Relaxed point defects in Sr2AuP (P21/m)

Each is one defect in a periodic cell, named by the atoms that it adds and removes. Nearby atoms may have rearranged, and its site needn't be the most stable one. Unless it was free, the lattice is the bulk crystal's, which may come from another functional.

Si in place of one P atom (Au12P11SiSr24, charge +1), loosely relaxed in r2SCAN+rVV10:
48
Lattice="6.1249 -9.3184 0.0016 -8.8996 0 7.6933 -9.4753 0 -7.6982" pbc="T T T"
Sr -5.017 -5.843 -7.186
Au -7.483 -1.099 -5.901
P -6.336 -3.368 -5.511
P -6.148 -8.159 -5.448
Sr -3.159 -3.499 -4.401
Sr -9.33 -3.458 -4.32
Sr -3.286 -8.177 -4.225
Sr -6.329 -5.776 -3.396
Sr -12.471 -1.164 -3.37
Sr -6.257 -1.188 -3.124
P -9.377 -5.823 -2.337
P -3.342 -5.786 -2.267
P -9.483 -1.215 -2.219
P -3.269 -1.195 -2.24
Au -7.447 -8.085 -1.635
Au -1.332 -8.112 -1.582
Au -13.592 -3.573 -1.639
Au -7.503 -3.516 -1.568
Au -1.356 -3.432 -1.577
Sr -10.58 -8.154 -0.711
Sr -4.445 -8.149 -0.529
Sr 1.667 -8.117 -0.522
Sr -10.594 -3.596 -0.502
Sr -4.46 -3.52 -0.495
Sr -13.752 -1.183 0.309
Sr -7.793 -5.811 0.481
Sr -1.674 -5.792 0.508
Sr -7.811 -1.146 0.52
Sr -1.604 -1.128 0.519
Au 1.318 -5.736 1.542
Au -10.878 -1.196 1.545
Au -4.769 -1.161 1.534
Au -10.833 -6.051 1.629
Au -4.808 -5.891 1.587
Si -9.255 -8.213 2.18
P -8.95 -3.49 2.245
P -2.782 -3.444 2.247
P -2.846 -8.128 2.269
Sr -5.947 -8.233 3.333
Sr 0.206 -8.139 3.27
Sr -5.948 -3.513 3.28
Sr -2.951 -5.827 4.295
Sr -9.07 -1.167 4.304
Sr -9.13 -5.758 4.382
P -6.098 -1.183 5.333
P -6.097 -5.846 5.355
Au -4.124 -8.149 6.087
Sr -7.212 -3.485 7.08

Si in place of one P atom (Au12P11SiSr24, charge +3), relaxed in r2SCAN+rVV10:
48
Lattice="6.1249 -9.3184 0.0016 -8.8996 0 7.6933 -9.4753 0 -7.6982" pbc="T T T"
Au -7.463 -1.104 -5.871
P -6.292 -3.306 -5.472
P -6.115 -8.101 -5.432
Sr -9.323 -3.468 -4.318
Sr -3.223 -3.415 -4.257
Sr -3.321 -8.145 -4.139
Sr -6.349 -5.753 -3.386
Sr -12.47 -1.18 -3.388
Sr -6.26 -1.121 -3.067
Sr -0.196 -5.772 -3.04
P -9.395 -5.803 -2.343
P -3.355 -5.767 -2.242
P -9.433 -1.201 -2.214
P -3.259 -1.12 -2.216
Au -7.439 -8.13 -1.684
Au -13.595 -3.585 -1.619
Au -7.502 -3.451 -1.584
Au -1.375 -8.137 -1.486
Au -1.347 -3.375 -1.499
Sr -10.565 -8.157 -0.804
Sr -10.582 -3.522 -0.607
Sr -4.451 -8.158 -0.509
Sr 1.669 -8.145 -0.454
Sr -4.453 -3.478 -0.492
Sr -7.624 -5.827 0.322
Sr -13.749 -1.179 0.276
Sr -13.909 -5.834 0.5
Sr -1.676 -5.776 0.555
Sr -7.836 -1.179 0.565
Sr -1.633 -1.08 0.555
Au 1.34 -5.732 1.546
Au -4.756 -5.864 1.586
Au -10.928 -1.208 1.574
Au -4.817 -1.216 1.577
Au -10.271 -5.887 1.829
Si -9.451 -8.146 2.108
P -9.182 -3.668 2.228
P -2.835 -8.145 2.279
P -2.803 -3.44 2.251
Sr 0.206 -8.146 3.256
Sr -5.96 -3.577 3.301
Sr -5.888 -8.165 3.357
Sr -2.931 -5.827 4.305
Sr -9.108 -1.164 4.326
P -6.101 -1.213 5.294
P -6.065 -5.839 5.44
Au -4.127 -8.139 6.115
Sr -7.193 -3.464 7.102

Si in place of one P atom (Au12P11SiSr24, atomic moments summing to 0.3 μB), loosely relaxed in r2SCAN+rVV10:
48
Lattice="6.1249 -9.3184 0.0016 -8.8996 0 7.6933 -9.4753 0 -7.6982" pbc="T T T"
Sr -4.998 -5.834 -7.167
Au -7.883 -0.974 -6.039
P -6.198 -3.465 -5.456
P -6.188 -8.152 -5.434
Sr -3.162 -3.553 -4.392
Sr -9.283 -3.443 -4.377
Sr -3.277 -8.158 -4.26
Sr -6.342 -5.791 -3.364
Sr -12.476 -1.178 -3.354
Sr -6.292 -1.214 -3.273
P -9.413 -5.81 -2.351
P -3.285 -1.198 -2.279
P -3.356 -5.814 -2.241
P -9.479 -1.206 -2.236
Au -7.452 -8.139 -1.588
Au -1.328 -8.14 -1.608
Au -13.613 -3.544 -1.617
Au -7.506 -3.485 -1.583
Au -1.353 -3.437 -1.565
Sr -10.599 -8.139 -0.678
Sr -4.453 -8.167 -0.502
Sr 1.67 -8.152 -0.54
Sr -10.604 -3.583 -0.506
Sr -4.47 -3.489 -0.517
Sr -13.87 -1.209 0.438
Sr -7.796 -5.787 0.466
Sr -1.679 -5.815 0.504
Sr -7.804 -1.146 0.51
Sr -1.619 -1.11 0.527
Au 1.329 -5.793 1.547
Au -10.795 -6.038 1.626
Au -4.804 -5.846 1.576
Au -10.906 -1.217 1.558
Au -4.773 -1.158 1.552
Si -9.158 -8.178 2.213
P -2.797 -3.456 2.244
P -2.828 -8.129 2.277
P -8.949 -3.476 2.254
Sr -5.938 -8.198 3.332
Sr 0.197 -8.154 3.298
Sr -5.949 -3.497 3.308
Sr -2.959 -5.806 4.309
Sr -9.089 -1.158 4.315
Sr -9.122 -5.757 4.388
P -6.097 -5.825 5.389
P -6.102 -1.181 5.36
Au -4.132 -8.134 6.078
Sr -7.218 -3.458 7.168

Si in place of one P atom (Au12P11SiSr24, charge +2, atomic moments summing to 0.3 μB), loosely relaxed in r2SCAN+rVV10:
48
Lattice="6.1249 -9.3184 0.0016 -8.8996 0 7.6933 -9.4753 0 -7.6982" pbc="T T T"
Au -7.563 -1.052 -5.908
P -6.274 -3.326 -5.467
P -6.126 -8.115 -5.426
Sr -3.199 -3.47 -4.312
Sr -9.309 -3.44 -4.337
Sr -3.289 -8.144 -4.193
Sr -6.348 -5.751 -3.383
Sr -12.472 -1.174 -3.373
Sr -0.193 -5.771 -3.117
Sr -6.266 -1.142 -3.131
P -9.389 -5.808 -2.349
P -3.359 -5.786 -2.233
P -9.441 -1.197 -2.205
P -3.259 -1.146 -2.231
Au -7.443 -8.122 -1.65
Au -13.596 -3.575 -1.617
Au -7.504 -3.456 -1.584
Au -1.356 -8.143 -1.522
Au -1.349 -3.395 -1.523
Sr -10.572 -8.145 -0.732
Sr -10.585 -3.558 -0.566
Sr -4.441 -8.159 -0.498
Sr 1.671 -8.147 -0.468
Sr -4.451 -3.483 -0.491
Sr -13.797 -1.183 0.324
Sr -7.67 -5.805 0.376
Sr -13.877 -5.819 0.534
Sr -1.684 -5.79 0.538
Sr -7.827 -1.175 0.56
Sr -1.593 -1.089 0.559
Au 1.331 -5.737 1.547
Au -4.765 -5.86 1.589
Au -10.927 -1.212 1.568
Au -4.794 -1.204 1.576
Au -10.389 -5.915 1.794
Si -9.342 -8.138 2.153
P -9.117 -3.64 2.234
P -2.834 -8.14 2.289
P -2.8 -3.44 2.257
Sr 0.209 -8.147 3.266
Sr -5.961 -3.558 3.304
Sr -5.91 -8.169 3.352
Sr -2.935 -5.818 4.306
Sr -9.1 -1.169 4.318
P -6.111 -1.195 5.312
P -6.068 -5.827 5.439
Au -4.123 -8.134 6.11
Sr -7.2 -3.44 7.14

Si in place of one P atom (Au24P23SiSr48, charge -1), relaxed in r2SCAN+rVV10:
96
Lattice="8.8996 -9.3184 -7.6933 8.8996 9.3184 -7.6933 9.4753 -9.3184 7.6982" pbc="T T T"
Sr 18.01 -3.45 -12.076
Sr 14.839 -1.187 -11.027
P 11.728 -5.816 -10.002
P 17.843 -5.827 -9.97
P 11.71 -1.185 -9.946
P 17.812 -1.192 -9.926
P 11.71 3.499 -9.946
Au 13.662 -3.502 -9.285
Au 19.79 -3.513 -9.264
Au 13.688 1.159 -9.272
Sr 10.543 -8.163 -8.314
Sr 16.678 -8.162 -8.212
Sr 22.811 -8.163 -8.206
Sr 10.562 -3.557 -8.168
Sr 16.679 -3.514 -8.209
Sr 10.569 1.157 -8.202
Sr 16.705 1.156 -8.188
Sr 10.56 5.872 -8.168
Sr 13.391 -5.813 -7.188
Sr 19.494 -5.833 -7.167
Sr 13.377 -1.173 -7.173
Sr 13.375 3.49 -7.173
Au 16.395 -10.486 -6.103
Au 22.509 -10.48 -6.1
Au 10.335 -10.299 -6.081
Au 10.336 -6.024 -6.083
Au 16.395 -5.838 -6.106
Au 22.508 -5.845 -6.102
Au 10.265 -1.187 -6.106
Au 16.389 -1.179 -6.104
Au 10.267 3.5 -6.108
Si 12.078 -8.161 -5.458
P 18.351 -8.16 -5.416
P 24.427 -8.161 -5.408
P 12.251 -3.47 -5.417
P 18.35 -3.495 -5.424
P 12.225 1.158 -5.423
P 12.251 5.788 -5.417
Sr 21.33 -12.815 -4.356
Sr 9.108 -3.555 -4.382
Sr 21.329 -3.509 -4.356
Sr 9.09 1.158 -4.357
Sr 15.213 1.157 -4.353
Sr 15.219 -12.822 -4.34
Sr 9.01 -8.161 -4.285
Sr 15.201 -8.16 -4.338
Sr 21.326 -8.161 -4.327
Sr 15.219 -3.501 -4.342
Sr 5.957 -1.171 -3.353
Sr 5.957 3.488 -3.353
Sr 12.085 -10.525 -3.318
Sr 18.206 -10.498 -3.329
Sr 5.94 -5.816 -3.335
Sr 12.084 -5.795 -3.319
Sr 18.206 -5.824 -3.329
Sr 12.075 -1.169 -3.341
Sr 18.202 -1.177 -3.341
Sr 12.074 3.487 -3.34
P 15.06 -15.157 -2.261
P 15.084 -10.503 -2.251
P 2.828 -1.188 -2.309
P 8.943 -1.178 -2.277
P 15.061 -1.167 -2.264
P 8.911 -5.814 -2.232
P 15.082 -5.822 -2.248
Au 17.032 -12.827 -1.572
Au 10.926 -8.159 -1.607
Au 17.038 -8.16 -1.575
Au 4.763 -3.499 -1.591
Au 10.893 -3.485 -1.571
Au 17.031 -3.492 -1.574
Au 4.787 1.159 -1.577
Au 10.894 1.159 -1.579
Au 17.001 1.158 -1.6
Sr 13.914 -12.834 -0.51
Sr 13.916 -8.162 -0.527
Sr 7.781 -3.49 -0.516
Sr 13.915 -3.489 -0.51
Sr 16.744 -15.165 0.535
Sr 10.597 -10.478 0.519
Sr 16.731 -10.497 0.524
Sr 10.598 -5.842 0.518
Sr 16.731 -5.822 0.524
Sr 4.491 -1.187 0.505
Sr 10.594 -1.168 0.527
Sr 16.746 -1.157 0.534
Au 13.611 -10.497 1.576
Au 7.487 -5.826 1.589
Au 13.613 -5.827 1.575
P 15.566 -12.824 2.266
P 9.449 -8.159 2.292
P 15.584 -8.159 2.251
P 9.451 -3.507 2.269
P 15.567 -3.495 2.266
Sr 12.459 -8.159 3.33
Sr 9.303 -5.824 4.353

Rb in place of one Sr atom (Au12P12RbSr23, charge +1), loosely relaxed in r2SCAN+rVV10:
48
Lattice="6.1249 -9.3184 0.0016 -8.8996 0 7.6933 -9.4753 0 -7.6982" pbc="T T T"
Au -8.134 -1.24 -6.057
P -6.104 -8.132 -5.388
P -6.207 -3.481 -5.434
Sr -9.269 -3.588 -4.38
Sr -3.133 -3.434 -4.356
Sr -3.102 -8.172 -4.265
Sr -6.221 -5.781 -3.409
Sr -12.343 -1.206 -3.423
Sr -6.293 -1.169 -3.314
P -3.211 -5.72 -2.355
P -9.372 -1.329 -2.355
P -3.273 -1.159 -2.255
P -9.199 -5.949 -2.207
Au -8.298 -8.169 -1.893
Au -1.283 -8.128 -1.573
Au -13.507 -3.459 -1.575
Au -7.441 -3.524 -1.588
Au -1.31 -3.483 -1.594
Rb -4.805 -8.149 -0.675
Sr 1.715 -8.157 -0.544
Sr -10.532 -3.501 -0.482
Sr -4.446 -3.52 -0.533
Sr -10.775 -8.161 -0.284
Sr -1.764 -5.852 0.474
Sr -13.907 -5.782 0.528
Sr -1.671 -1.197 0.537
Sr -7.876 -1.124 0.465
Sr -7.792 -5.78 0.609
Sr -13.923 -1.188 0.615
Au 1.357 -5.816 1.52
Au -4.787 -1.211 1.523
Au -10.905 -5.78 1.639
Au -4.802 -5.797 1.64
Au -10.921 -1.162 1.609
P -8.892 -8.142 2.279
P -2.829 -8.148 2.342
P -8.863 -3.46 2.321
P -2.779 -3.517 2.282
Sr 0.135 -8.17 3.048
Sr -5.874 -3.49 3.342
Sr -5.927 -8.145 3.357
Sr -2.959 -5.857 4.376
Sr -9.039 -5.795 4.37
Sr -9.083 -1.118 4.368
P -6.042 -5.794 5.44
P -5.815 -1.083 5.491
Au -4.143 -8.154 6.143
Sr -7.21 -3.483 7.173

Rb in place of one Sr atom (Au12P12RbSr23, charge +3), relaxed in r2SCAN+rVV10:
48
Lattice="6.1249 -9.3184 0.0016 -8.8996 0 7.6933 -9.4753 0 -7.6982" pbc="T T T"
Sr -5.029 -5.821 -7.139
Au -8.188 -1.334 -6.014
P -6.246 -3.493 -5.458
P -6.162 -8.166 -5.389
Sr -9.299 -3.665 -4.367
Sr -3.14 -8.203 -4.3
Sr -6.222 -5.786 -3.442
Sr -12.419 -1.225 -3.435
Sr -6.314 -1.224 -3.34
P -3.229 -5.724 -2.396
P -9.431 -1.356 -2.394
P -3.236 -1.183 -2.255
P -9.212 -5.95 -2.2
Au -8.358 -8.162 -1.914
Au -1.33 -3.41 -1.664
Au -1.303 -8.2 -1.635
Au -7.475 -3.578 -1.578
Au -13.545 -3.433 -1.533
Rb -4.823 -8.098 -0.703
Sr -4.461 -3.504 -0.65
Sr 1.681 -8.207 -0.543
Sr -10.563 -3.464 -0.446
Sr -10.821 -8.265 -0.218
Sr -1.515 -5.823 0.229
Sr -7.908 -1.15 0.415
Sr -7.865 -5.786 0.597
Sr -13.938 -1.183 0.625
Sr -1.706 -1.23 0.554
Au 1.389 -5.816 1.495
Au -4.877 -1.266 1.514
Au -10.935 -5.808 1.606
Au -10.936 -1.074 1.604
Au -3.949 -5.861 1.955
P -3.042 -3.643 2.199
P -8.867 -8.134 2.267
P -3.019 -8.048 2.283
P -8.834 -3.463 2.304
Sr 0.095 -8.14 2.982
Sr -12.047 -3.435 3.287
Sr -5.932 -3.489 3.424
Sr -5.985 -8.161 3.457
Sr -9.068 -5.795 4.332
Sr -9.092 -1.107 4.34
Sr -2.868 -5.893 4.741
P -6.058 -5.82 5.448
P -5.865 -1.062 5.478
Au -4.182 -8.234 6.182
Sr -7.227 -3.465 7.143

Rb in place of one Sr atom (Au12P12RbSr23, atomic moments summing to 0.4 μB), loosely relaxed in r2SCAN+rVV10:
48
Lattice="6.1249 -9.3184 0.0016 -8.8996 0 7.6933 -9.4753 0 -7.6982" pbc="T T T"
Sr -5.006 -5.806 -7.161
Au -8.137 -1.205 -6.085
P -6.115 -8.136 -5.4
P -6.186 -3.489 -5.439
Sr -9.277 -3.573 -4.38
Sr -3.15 -3.466 -4.367
Sr -3.11 -8.162 -4.287
Sr -6.268 -5.808 -3.357
Sr -12.382 -1.169 -3.367
Sr -6.295 -1.168 -3.338
P -9.356 -1.32 -2.356
P -9.345 -5.936 -2.253
P -3.205 -5.708 -2.349
P -3.295 -1.161 -2.271
Au -7.966 -8.164 -1.777
Au -1.27 -8.128 -1.585
Au -13.539 -3.471 -1.568
Au -7.451 -3.487 -1.591
Au -1.328 -3.52 -1.582
Rb -4.653 -8.147 -0.609
Sr 1.704 -8.164 -0.531
Sr -10.54 -3.524 -0.518
Sr -4.452 -3.494 -0.534
Sr -10.69 -8.163 -0.415
Sr -1.76 -5.867 0.502
Sr -7.791 -5.815 0.533
Sr -13.926 -1.152 0.549
Sr -1.668 -1.188 0.526
Sr -7.86 -1.108 0.487
Au 1.341 -5.84 1.541
Au -4.784 -1.186 1.55
Au -10.899 -5.813 1.606
Au -4.822 -5.759 1.644
Au -10.932 -1.199 1.612
P -8.913 -8.14 2.283
P -8.88 -3.478 2.277
P -2.795 -3.487 2.285
P -2.807 -8.155 2.38
Sr 0.145 -8.173 3.205
Sr -5.916 -8.147 3.345
Sr -5.904 -3.466 3.358
Sr -9.044 -5.793 4.348
Sr -2.96 -5.833 4.372
Sr -9.09 -1.158 4.373
P -6.056 -5.807 5.439
P -5.965 -1.087 5.459
Au -4.137 -8.153 6.134
Sr -7.219 -3.487 7.173

Rb in place of one Sr atom (Au12P12RbSr23, charge +2, atomic moments summing to 0.4 μB), loosely relaxed in r2SCAN+rVV10:
48
Lattice="6.1249 -9.3184 0.0016 -8.8996 0 7.6933 -9.4753 0 -7.6982" pbc="T T T"
Sr -5.019 -5.8 -7.165
Au -8.111 -1.235 -6.066
P -6.196 -3.466 -5.465
P -6.091 -8.17 -5.381
Sr -9.318 -3.597 -4.513
Sr -3.116 -3.422 -4.349
Sr -3.081 -8.208 -4.25
Sr -6.182 -5.782 -3.475
Sr -12.345 -1.239 -3.423
Sr -6.263 -1.182 -3.344
P -3.245 -5.72 -2.37
P -9.264 -1.457 -2.311
P -9.024 -5.825 -2.154
P -3.289 -1.171 -2.246
Au -8.275 -8.102 -1.891
Au -7.807 -3.566 -1.743
Au -1.261 -8.176 -1.565
Au -13.531 -3.452 -1.561
Au -1.329 -3.475 -1.58
Rb -4.768 -8.181 -0.694
Sr -4.521 -3.528 -0.57
Sr 1.717 -8.171 -0.544
Sr -10.62 -3.503 -0.385
Sr -10.77 -8.163 -0.285
Sr -1.778 -5.872 0.448
Sr -1.667 -1.189 0.516
Sr -7.884 -1.131 0.514
Sr -13.919 -1.152 0.61
Sr -7.809 -5.79 0.687
Au 1.356 -5.83 1.486
Au -4.788 -1.235 1.515
Au -4.816 -5.791 1.617
Au -10.92 -1.123 1.628
Au -10.919 -5.816 1.671
P -2.822 -3.513 2.239
P -8.933 -8.148 2.3
P -8.867 -3.457 2.346
P -2.824 -8.138 2.36
Sr 0.163 -8.175 3.038
Sr -5.94 -8.133 3.367
Sr -5.897 -3.485 3.352
Sr -9.049 -5.792 4.408
Sr -2.991 -5.815 4.357
Sr -9.082 -1.112 4.389
P -6.039 -5.794 5.439
P -5.809 -1.016 5.483
Au -4.135 -8.129 6.13
Sr -7.211 -3.473 7.149

Rb in place of one Sr atom (Au24P24RbSr47, charge -1), relaxed in r2SCAN+rVV10:
96
Lattice="8.8996 -9.3184 -7.6933 8.8996 9.3184 -7.6933 9.4753 -9.3184 7.6982" pbc="T T T"
Sr 17.995 -3.55 -12.071
Sr 14.881 -1.167 -11.007
P 17.933 -1.301 -10.039
P 11.677 -1.205 -9.963
P 11.677 3.535 -9.963
P 11.74 -5.814 -9.937
P 17.842 -5.843 -9.944
Au 13.679 -3.49 -9.27
Au 19.802 -3.468 -9.266
Au 13.525 1.167 -9.341
Sr 10.571 -8.154 -8.194
Sr 16.685 -8.154 -8.201
Sr 22.832 -8.155 -8.185
Sr 10.564 -3.5 -8.199
Sr 16.698 -3.507 -8.21
Sr 10.553 1.166 -8.227
Rb 16.628 1.164 -8.211
Sr 10.563 5.828 -8.198
Sr 13.368 -5.812 -7.161
Sr 19.522 -5.811 -7.167
Sr 13.384 -1.146 -7.178
Sr 13.38 3.482 -7.182
Au 10.255 -10.482 -6.093
Au 16.39 -10.484 -6.093
Au 22.524 -10.481 -6.074
Au 10.254 -5.827 -6.097
Au 16.388 -5.823 -6.093
Au 22.526 -5.827 -6.08
Au 10.277 -1.134 -6.117
Au 10.278 3.464 -6.117
Au 16.346 -1.249 -6.026
P 18.346 -8.152 -5.424
P 12.229 -8.15 -5.41
P 24.493 -8.15 -5.375
P 12.236 -3.471 -5.431
P 18.361 -3.511 -5.419
P 12.225 1.168 -5.411
P 12.236 5.807 -5.429
Sr 9.096 -3.443 -4.376
Sr 15.201 -12.795 -4.313
Sr 21.328 -12.817 -4.341
Sr 9.107 -8.153 -4.294
Sr 15.212 -8.155 -4.334
Sr 21.328 -8.152 -4.34
Sr 15.202 -3.507 -4.314
Sr 21.328 -3.495 -4.343
Sr 9.079 1.166 -4.335
Sr 15.253 1.164 -4.341
Sr 12.085 -10.502 -3.343
Sr 18.201 -10.486 -3.334
Sr 5.98 -5.817 -3.313
Sr 12.082 -5.796 -3.344
Sr 18.204 -5.815 -3.334
Sr 5.95 -1.153 -3.336
Sr 12.091 -1.17 -3.32
Sr 18.21 -1.185 -3.307
Sr 5.951 3.49 -3.336
Sr 12.089 3.505 -3.32
P 9.033 -5.691 -2.343
P 8.941 -1.145 -2.255
P 15.072 -15.143 -2.237
P 15.069 -10.477 -2.24
P 15.067 -5.828 -2.24
P 2.839 -1.177 -2.245
P 15.073 -1.163 -2.235
Au 17.023 -8.15 -1.575
Au 10.963 -8.147 -1.594
Au 4.778 -3.49 -1.579
Au 10.902 -3.514 -1.573
Au 4.783 1.17 -1.556
Au 10.909 1.168 -1.571
Au 17.042 1.166 -1.556
Au 17.018 -12.806 -1.546
Au 17.017 -3.494 -1.546
Sr 13.901 -12.817 -0.496
Sr 13.917 -8.154 -0.499
Sr 7.801 -3.478 -0.518
Sr 13.898 -3.488 -0.495
Sr 16.724 -15.151 0.549
Sr 16.716 -10.47 0.537
Sr 10.522 -10.43 0.533
Sr 10.521 -5.871 0.536
Sr 16.718 -5.831 0.536
Sr 4.47 -1.169 0.534
Sr 10.62 -1.174 0.524
Sr 16.724 -1.151 0.551
Au 13.575 -10.479 1.59
Au 13.577 -5.83 1.588
Au 7.442 -5.736 1.667
P 15.566 -12.805 2.282
P 15.576 -8.149 2.28
P 9.46 -3.473 2.277
P 15.565 -3.496 2.28
P 9.508 -8.153 2.442
Sr 12.444 -8.153 3.384
Sr 9.312 -5.8 4.388

Tl in place of one Au atom (Au11P12Sr24Tl), relaxed in r2SCAN+rVV10:
48
Lattice="6.1249 -9.3184 0.0016 -8.8996 0 7.6933 -9.4753 0 -7.6982" pbc="T T T"
Au -8.136 -1.164 -6.201
P -6.147 -3.526 -5.451
P -6.179 -8.138 -5.448
Sr -3.144 -8.151 -4.495
Sr -9.251 -3.463 -4.365
Sr -3.16 -3.555 -4.339
Sr -6.262 -1.158 -3.495
Sr -12.408 -1.092 -3.353
Sr -6.312 -5.84 -3.343
P -9.435 -5.791 -2.312
P -3.361 -1.217 -2.268
P -3.223 -5.954 -2.233
P -9.32 -1.051 -2.246
Au -7.453 -8.141 -1.583
Tl -1.475 -8.141 -1.606
Au -1.339 -3.618 -1.552
Au -13.576 -3.449 -1.605
Au -7.417 -3.398 -1.597
Sr -10.571 -8.146 -0.605
Sr 1.685 -8.164 -0.527
Sr -10.566 -3.462 -0.542
Sr -4.451 -3.508 -0.501
Sr 1.654 -3.538 -0.53
Sr -4.524 -8.173 -0.374
Sr -13.917 -5.823 0.493
Sr -7.786 -5.777 0.453
Sr -13.914 -1.173 0.481
Sr -1.677 -1.168 0.489
Sr -1.736 -5.826 0.696
Sr -7.827 -1.158 0.664
Au -10.895 -5.817 1.508
Au -4.835 -5.822 1.624
Au 1.321 -5.837 1.588
Au -10.939 -1.218 1.626
Au -4.788 -1.162 1.58
P -8.91 -8.127 2.076
P -8.979 -3.486 2.265
P -2.805 -3.433 2.326
P -2.894 -8.161 2.463
Sr -5.963 -8.181 3.367
Sr 0.16 -8.161 3.356
Sr -5.941 -3.482 3.352
Sr -9.014 -5.833 4.215
Sr -2.976 -5.791 4.391
Sr -9.13 -1.206 4.42
P -6.095 -5.826 5.42
P -6.086 -1.2 5.408
Au -4.126 -8.138 6.122

Tl in place of one Au atom (Au11P12Sr24Tl, charge +2), loosely relaxed in r2SCAN+rVV10:
48
Lattice="6.1249 -9.3184 0.0016 -8.8996 0 7.6933 -9.4753 0 -7.6982" pbc="T T T"
Au -8.136 -1.191 -6.137
P -6.198 -8.139 -5.468
P -6.167 -3.547 -5.432
Sr -3.261 -8.152 -4.541
Sr -3.147 -3.566 -4.339
Sr -9.264 -3.48 -4.33
Sr -6.231 -1.299 -3.424
Sr -6.323 -5.873 -3.349
Sr -12.453 -1.089 -3.349
P -9.435 -5.814 -2.279
P -3.313 -1.22 -2.282
P -3.212 -6.012 -2.226
P -9.311 -1.001 -2.246
Tl -1.53 -8.154 -1.694
Au -7.559 -8.15 -1.574
Au -7.43 -3.524 -1.574
Au -1.333 -3.475 -1.589
Au -13.567 -3.448 -1.602
Sr -10.584 -8.155 -0.529
Sr 1.759 -8.16 -0.504
Sr -10.57 -3.472 -0.546
Sr -4.441 -3.515 -0.501
Sr -4.641 -8.173 -0.427
Sr -13.901 -5.788 0.484
Sr -7.818 -5.824 0.532
Sr -13.945 -1.173 0.533
Sr -1.67 -1.179 0.511
Sr -1.689 -5.693 0.63
Sr -7.801 -1.264 0.618
Au -10.892 -5.81 1.545
Au -4.814 -5.821 1.599
Au 1.343 -5.813 1.568
Au -10.944 -1.214 1.605
Au -4.782 -1.16 1.558
P -2.791 -8.135 2.181
P -8.981 -3.482 2.261
P -2.813 -3.433 2.326
P -8.97 -8.151 2.397
Sr 0.154 -8.147 3.312
Sr -5.934 -8.176 3.37
Sr -5.912 -3.475 3.354
Sr -9.001 -5.706 4.28
Sr -9.08 -1.141 4.339
Sr -2.96 -5.812 4.351
P -6.075 -5.831 5.411
P -6.08 -1.153 5.415
Au -4.093 -8.148 6.114
Sr -7.222 -3.504 7.151

Tl in place of one Au atom (Au11P12Sr24Tl, charge -2), relaxed in r2SCAN+rVV10:
48
Lattice="6.1249 -9.3184 0.0016 -8.8996 0 7.6933 -9.4753 0 -7.6982" pbc="T T T"
Sr -5.002 -5.842 -7.178
Au -8.146 -1.17 -6.17
P -6.149 -3.506 -5.474
P -6.159 -8.14 -5.426
Sr -3.137 -8.115 -4.413
Sr -9.25 -3.497 -4.352
Sr -3.181 -3.544 -4.334
Sr -6.205 -1.176 -3.484
Sr -12.398 -1.152 -3.367
Sr -6.324 -5.83 -3.331
P -9.463 -5.835 -2.297
P -3.357 -5.829 -2.255
P -3.285 -1.23 -2.258
P -9.342 -1.111 -2.253
Au -7.423 -8.169 -1.589
Tl -1.371 -8.234 -1.576
Au -1.313 -3.626 -1.555
Au -13.548 -3.489 -1.603
Au -7.401 -3.349 -1.557
Sr -10.565 -8.159 -0.576
Sr 1.723 -8.216 -0.517
Sr -4.477 -8.148 -0.451
Sr 1.655 -3.559 -0.523
Sr -10.555 -3.476 -0.549
Sr -4.465 -3.47 -0.51
Sr -7.776 -5.788 0.447
Sr -13.898 -1.192 0.469
Sr -1.66 -1.201 0.526
Sr -1.712 -5.865 0.638
Sr -7.82 -1.162 0.695
Au -10.9 -5.81 1.538
Au 1.319 -5.882 1.579
Au -4.831 -5.82 1.607
Au -10.956 -1.201 1.598
Au -4.809 -1.176 1.631
P -8.868 -8.149 2.079
P -8.964 -3.536 2.277
P -2.76 -3.5 2.321
P -2.906 -8.173 2.443
Sr -5.959 -8.173 3.369
Sr 0.151 -8.171 3.357
Sr -5.934 -3.5 3.367
Sr -9.027 -5.89 4.262
Sr -2.951 -5.825 4.385
Sr -9.125 -1.233 4.406
P -6.068 -5.84 5.438
P -6.116 -1.207 5.411
Au -4.09 -8.169 6.138

Tl in place of one Au atom (Au11P12Sr24Tl, charge +1, atomic moments summing to 0.4 μB), loosely relaxed in r2SCAN+rVV10:
48
Lattice="6.1249 -9.3184 0.0016 -8.8996 0 7.6933 -9.4753 0 -7.6982" pbc="T T T"
Au -8.151 -1.171 -6.175
P -6.185 -8.132 -5.463
P -6.169 -3.526 -5.441
Sr -3.197 -8.145 -4.508
Sr -9.267 -3.464 -4.351
Sr -3.163 -3.556 -4.346
Sr -6.261 -1.197 -3.474
Sr -12.435 -1.091 -3.358
Sr -6.323 -5.843 -3.348
P -9.439 -5.799 -2.306
P -3.353 -1.208 -2.286
P -3.227 -5.96 -2.234
P -9.327 -1.032 -2.249
Au -7.498 -8.142 -1.586
Tl -1.513 -8.141 -1.63
Au -1.341 -3.572 -1.575
Au -13.579 -3.436 -1.608
Au -7.427 -3.433 -1.593
Sr -10.577 -8.146 -0.571
Sr -10.574 -3.47 -0.55
Sr 1.721 -8.158 -0.516
Sr -4.451 -3.496 -0.508
Sr -4.567 -8.165 -0.408
Sr -13.91 -5.789 0.485
Sr -7.812 -5.785 0.475
Sr -13.941 -1.173 0.495
Sr -1.681 -1.181 0.488
Sr -7.828 -1.188 0.645
Sr -1.731 -5.773 0.668
Au -10.901 -5.81 1.522
Au -4.834 -5.811 1.603
Au 1.324 -5.823 1.579
Au -10.947 -1.212 1.609
Au -4.793 -1.154 1.568
P -8.931 -8.132 2.178
P -8.986 -3.477 2.261
P -2.817 -3.432 2.319
P -2.868 -8.143 2.361
Sr 0.146 -8.155 3.336
Sr -5.954 -8.169 3.363
Sr -5.93 -3.474 3.354
Sr -9.022 -5.79 4.23
Sr -2.979 -5.791 4.377
Sr -9.114 -1.178 4.387
P -6.104 -5.827 5.413
P -6.085 -1.176 5.409
Au -4.115 -8.138 6.12
Sr -7.239 -3.515 7.155
